Relaxed surfaces of HfInGa6Ni8 (Pm-3m)

Miller indices refer to the conventional cell with roughly a = 5.9 Å. A slab's termination, or an adsorbate's site, needn't be the most stable one. Unless it was free, the lattice is the bulk crystal's, which may come from another functional.

A (110) slab (12 Ga, 2 Hf, 2 In and 16 Ni atoms), relaxed in RPBE with the first 16 atoms held:
32
Lattice="6.0405 0 0 0 8.5426 0 0 0 21.4212" pbc="T T F"
Ga 0 0 9.65
In 3.02 0 9.65
Ni 1.5 2.15 9.65
Ni 4.541 2.15 9.65
Hf 0 4.271 9.65
Ga 3.02 4.271 9.65
Ni 1.5 6.393 9.65
Ni 4.541 6.393 9.65
Ni 1.5 0 11.8
Ni 4.541 0 11.8
Ga 0 2.136 11.786
Ga 3.02 2.136 11.786
Ni 1.5 4.271 11.771
Ni 4.541 4.271 11.771
Ga 0 6.407 11.786
Ga 3.02 6.407 11.786
Ga 3.02 2.126 7.371
Ga 3.02 6.416 7.371
Ga 0 2.178 7.477
Ga 0 6.365 7.477
Ni 1.376 0 7.603
Ni 4.665 0 7.603
Ni 1.609 4.271 7.6
Ni 4.432 4.271 7.6
Ni 1.518 2.144 13.72
Ni 4.522 2.144 13.72
Ni 1.518 6.399 13.72
Ni 4.522 6.399 13.72
Hf 0 0 13.984
Ga 3.02 0 13.991
Ga 0 4.271 13.961
In 3.02 4.271 14.437

A (110) slab (12 Ga, 2 Hf, 2 In and 16 Ni atoms), relaxed in RPBE with the first 16 atoms held:
32
Lattice="6.0405 0 0 0 8.5426 0 0 0 21.4212" pbc="T T F"
Ga 3.02 2.126 6.121
Ga 3.02 6.416 6.121
Ga 0 2.178 6.227
Ga 0 6.365 6.227
Ni 1.609 4.271 6.35
Ni 4.432 4.271 6.35
Ni 1.376 0 6.353
Ni 4.665 0 6.353
Ga 0 0 8.4
In 3.02 0 8.4
Ni 1.5 2.15 8.4
Ni 4.541 2.15 8.4
Hf 0 4.271 8.4
Ga 3.02 4.271 8.4
Ni 1.5 6.393 8.4
Ni 4.541 6.393 8.4
Ga 3.02 2.114 10.469
Ga 0 2.178 10.492
Ni 1.626 4.271 10.516
Ni 4.414 4.271 10.516
Ga 0 6.365 10.492
Ga 3.02 6.428 10.469
Ni 1.406 0 10.602
Ni 4.635 0 10.602
Ni 1.528 2.147 12.431
Ni 4.513 2.147 12.431
Ni 1.528 6.395 12.431
Ni 4.513 6.395 12.431
Ga 0 4.271 12.649
Ga 3.02 0 12.698
Hf 0 0 12.768
In 3.02 4.271 13.195

A (110) slab (12 Ga, 2 Hf, 2 In and 16 Ni atoms), relaxed in RPBE with the first 16 atoms held:
32
Lattice="6.0405 0 0 0 8.5426 0 0 0 21.4212" pbc="T T F"
In 3.02 4.271 5.735
Hf 0 0 6.187
Ga 3.02 0 6.18
Ga 0 4.271 6.21
Ni 1.518 2.144 6.452
Ni 4.522 2.144 6.452
Ni 1.518 6.399 6.452
Ni 4.522 6.399 6.452
Ni 1.5 0 8.371
Ni 4.541 0 8.371
Ga 0 2.136 8.386
Ga 3.02 2.136 8.386
Ni 1.5 4.271 8.4
Ni 4.541 4.271 8.4
Ga 0 6.407 8.386
Ga 3.02 6.407 8.386
Ni 1.506 2.14 10.412
Ni 4.535 2.14 10.412
Ni 1.506 6.403 10.412
Ni 4.535 6.403 10.412
Ga 0 0 10.505
Ga 3.02 4.271 10.511
In 3.02 0 10.626
Hf 0 4.271 10.556
Ni 1.339 0 12.602
Ni 4.701 0 12.602
Ni 1.619 4.271 12.575
Ni 4.422 4.271 12.575
Ga 0 2.173 12.667
Ga 0 6.369 12.667
Ga 3.02 2.13 12.814
Ga 3.02 6.413 12.814

A (110) slab with C added as an adsorbate (1 C, 12 Ga, 2 Hf, 2 In and 16 Ni atoms), relaxed in RPBE with the first 16 atoms held:
33
Lattice="6.0405 0 0 0 8.5426 0 0 0 21.4212" pbc="T T F"
Ga 3.02 2.126 6.121
Ga 3.02 6.416 6.121
Ga 0 2.178 6.227
Ga 0 6.365 6.227
Ni 1.609 4.271 6.35
Ni 4.432 4.271 6.35
Ni 1.376 0 6.353
Ni 4.665 0 6.353
Ga 0 0 8.4
In 3.02 0 8.4
Ni 1.5 2.15 8.4
Ni 4.541 2.15 8.4
Hf 0 4.271 8.4
Ga 3.02 4.271 8.4
Ni 1.5 6.393 8.4
Ni 4.541 6.393 8.4
Ga 3.02 6.409 10.383
Ga 3.02 2.128 10.465
Ga 0 2.172 10.473
Ni 1.604 4.253 10.545
Ni 4.436 4.253 10.545
Ga 0 6.348 10.539
Ni 1.392 0.034 10.597
Ni 4.648 0.034 10.597
Ni 1.508 2.108 12.428
Ni 4.533 2.108 12.428
Ni 1.781 6.424 12.449
Ni 4.259 6.424 12.449
Ga 3.02 0.07 12.691
Ga 0 4.133 12.741
Hf 0 8.429 12.791
C 0 6.19 12.983
In 3.02 4.167 13.187

A (110) slab with C added as an adsorbate (1 C, 12 Ga, 2 Hf, 2 In and 16 Ni atoms), relaxed in RPBE with the first 16 atoms held:
33
Lattice="6.0405 0 0 0 8.5426 0 0 0 21.4212" pbc="T T F"
In 3.02 4.271 5.735
Hf 0 0 6.187
Ga 3.02 0 6.18
Ga 0 4.271 6.21
Ni 1.518 2.144 6.452
Ni 4.522 2.144 6.452
Ni 1.518 6.399 6.452
Ni 4.522 6.399 6.452
Ni 1.5 0 8.371
Ni 4.541 0 8.371
Ga 0 2.136 8.386
Ga 3.02 2.136 8.386
Ni 1.5 4.271 8.4
Ni 4.541 4.271 8.4
Ga 0 6.407 8.386
Ga 3.02 6.407 8.386
Ni 1.485 2.12 10.421
Ni 4.556 2.12 10.421
Ni 1.479 6.426 10.419
Ni 4.561 6.426 10.419
Ga 0 0.003 10.478
Ga 3.02 4.274 10.467
Hf 0 4.271 10.582
In 3.02 8.542 10.603
Ni 1.364 8.539 12.619
Ni 4.677 8.539 12.619
Ni 1.796 4.263 12.654
Ni 4.244 4.263 12.654
Ga 3.02 2.044 12.832
Ga 0 2.105 12.756
Ga 0 6.433 12.763
Ga 3.02 6.485 12.834
C 0 4.27 12.934
